Relaxed crystal structures

Ni3In2S2 (R-3m), relaxed in r2SCAN+rVV10:
{"group": "R-3m", "cell": {"a": 5.347, "c": 13.422}, "sites": [["Ni", "9d", 0.5, 0, 0.5], ["In", "3a", 0, 0, 0], ["In", "3b", 0, 0, 0.5], ["S", "6c", 0, 0, 0.2781]]}

Rh3Pb2S2 (R-3m), relaxed in r2SCAN+rVV10:
{"group": "R-3m", "cell": {"a": 5.724, "c": 13.879}, "sites": [["Rh", "9d", 0.5, 0, 0.5], ["Pb", "3a", 0, 0, 0], ["Pb", "3b", 0, 0, 0.5], ["S", "6c", 0, 0, 0.2835]]}

Pd3Pb2S2 (I213), relaxed in r2SCAN+rVV10:
{"group": "I2_13", "cell": {"a": 8.329}, "sites": [["Pd", "12b", 0.2689, 0, 0.25], ["Pb", "8a", 0.4936, 0.4936, 0.4936], ["S", "8a", 0.2777, 0.2777, 0.2777]]}

Pd3Pb2S2 (R-3m), relaxed in r2SCAN+rVV10:
{"group": "R-3m", "cell": {"a": 5.982, "c": 13.834}, "sites": [["Pd", "9d", 0.5, 0, 0.5], ["Pb", "3a", 0, 0, 0], ["Pb", "3b", 0, 0, 0.5], ["S", "6c", 0, 0, 0.2817]]}

Rh3In2S2 (R-3m), relaxed in r2SCAN+rVV10:
{"group": "R-3m", "cell": {"a": 5.612, "c": 13.545}, "sites": [["Rh", "9d", 0.5, 0, 0.5], ["In", "3a", 0, 0, 0], ["In", "3b", 0, 0, 0.5], ["S", "6c", 0, 0, 0.2858]]}

Ni3Tl2S2 (R-3m), relaxed in r2SCAN+rVV10:
{"group": "R-3m", "cell": {"a": 5.462, "c": 13.776}, "sites": [["Ni", "9d", 0.5, 0, 0.5], ["Tl", "3a", 0, 0, 0], ["Tl", "3b", 0, 0, 0.5], ["S", "6c", 0, 0, 0.2732]]}

Rh3InPbS2 (R-3m), relaxed in r2SCAN+rVV10:
{"group": "R-3m", "cell": {"a": 5.67, "c": 13.708}, "sites": [["Rh", "9d", 0.5, 0, 0.5], ["In", "3a", 0, 0, 0], ["Pb", "3b", 0, 0, 0.5], ["S", "6c", 0, 0, 0.2841]]}
